Relaxed surfaces of PdSn2 (Cmce)

Miller indices refer to the conventional cell with roughly a = 12.2 Å, b = 6.5 Å, c = 6.5 Å. A slab's termination, or an adsorbate's site, needn't be the most stable one. Unless it was free, the lattice is the bulk crystal's, which may come from another functional.

A (110) slab with H added as an adsorbate (1 H, 8 Pd and 16 Sn atoms), relaxed in r2SCAN with the first 16 atoms held:
25
Lattice="6.5378 0 0 0 6.9447 0 0 0 24.7483" pbc="T T F"
Sn 1.426 5.495 5.838
Pd 3.272 3.656 6.607
Sn 1.524 1.578 6.764
Sn 4.976 1.559 6.77
Sn 5.571 4.779 7.474
Pd 3.323 6.425 7.619
Sn 2.036 4.267 8.833
Pd 6.475 2.517 9.079
Sn 1.598 0.347 9.678
Sn 4.881 0.332 9.678
Pd 6.444 5.107 10.397
Sn 4.243 3.368 10.51
Sn 0.974 2.833 11.738
Pd 3.175 1.093 11.851
Sn 1.612 5.868 12.57
Sn 4.867 5.854 12.571
Pd 3.163 3.681 13.246
Sn 5.305 1.938 13.414
Sn 2.311 1.359 14.725
Pd 0.035 6.679 14.651
Sn 4.831 4.572 15.491
Sn 1.818 4.795 15.574
Pd 0.077 2.518 15.692
Sn 4.707 0.709 16.411
H 1.08 3.293 16.766

A (110) slab with H added as an adsorbate (1 H, 8 Pd and 16 Sn atoms), relaxed in r2SCAN with the first 16 atoms held:
25
Lattice="6.5378 0 0 0 6.9447 0 0 0 24.7483" pbc="T T F"
Sn 1.426 5.495 5.838
Pd 3.272 3.656 6.607
Sn 1.524 1.578 6.764
Sn 4.976 1.559 6.77
Sn 5.571 4.779 7.474
Pd 3.323 6.425 7.619
Sn 2.036 4.267 8.833
Pd 6.475 2.517 9.079
Sn 1.598 0.347 9.678
Sn 4.881 0.332 9.678
Pd 6.444 5.107 10.397
Sn 4.243 3.368 10.51
Sn 0.974 2.833 11.738
Pd 3.175 1.093 11.851
Sn 1.612 5.868 12.57
Sn 4.867 5.854 12.571
Pd 3.191 3.67 13.202
Sn 5.327 1.969 13.338
Pd 6.531 6.703 14.607
Sn 2.18 1.436 14.774
Sn 4.661 4.516 15.498
Sn 1.56 4.586 15.49
Pd 6.391 2.457 15.681
Sn 4.528 0.534 16.26
H 4.322 0.364 17.974

A (110) slab with CO added as an adsorbate (1 C, 1 O, 8 Pd and 16 Sn atoms), relaxed in r2SCAN with the first 16 atoms held:
26
Lattice="6.5378 0 0 0 6.9447 0 0 0 24.7483" pbc="T T F"
Sn 1.426 5.495 5.838
Pd 3.272 3.656 6.607
Sn 1.524 1.578 6.764
Sn 4.976 1.559 6.77
Sn 5.571 4.779 7.474
Pd 3.323 6.425 7.619
Sn 2.036 4.267 8.833
Pd 6.475 2.517 9.079
Sn 1.598 0.347 9.678
Sn 4.881 0.332 9.678
Pd 6.444 5.107 10.397
Sn 4.243 3.368 10.51
Sn 0.974 2.833 11.738
Pd 3.175 1.093 11.851
Sn 1.612 5.868 12.57
Sn 4.867 5.854 12.571
Pd 3.196 3.668 13.158
Sn 5.352 1.97 13.51
Pd 6.521 6.671 14.617
Sn 2.242 1.367 14.711
Sn 4.776 4.503 15.449
Sn 1.657 4.579 15.424
Pd 6.489 2.361 15.957
Sn 4.509 0.442 16.435
C 0.459 2.296 17.835
O 0.765 2.291 18.933

A (110) slab (8 Pd and 16 Sn atoms), relaxed in r2SCAN with the first 16 atoms held:
24
Lattice="6.5378 0 0 0 6.9447 0 0 0 24.7483" pbc="T T F"
Sn 1.426 5.495 5.838
Pd 3.272 3.656 6.607
Sn 1.524 1.578 6.764
Sn 4.976 1.559 6.77
Sn 5.571 4.779 7.474
Pd 3.323 6.425 7.619
Sn 2.036 4.267 8.833
Pd 6.475 2.517 9.079
Sn 1.598 0.347 9.678
Sn 4.881 0.332 9.678
Pd 6.444 5.107 10.397
Sn 4.243 3.368 10.51
Sn 0.974 2.833 11.738
Pd 3.175 1.093 11.851
Sn 1.612 5.868 12.57
Sn 4.867 5.854 12.571
Pd 3.209 3.683 13.161
Sn 5.306 1.931 13.41
Pd 0.05 6.714 14.623
Sn 2.294 1.42 14.764
Sn 1.699 4.63 15.477
Sn 4.786 4.611 15.478
Pd 6.533 2.536 15.646
Sn 4.685 0.695 16.399
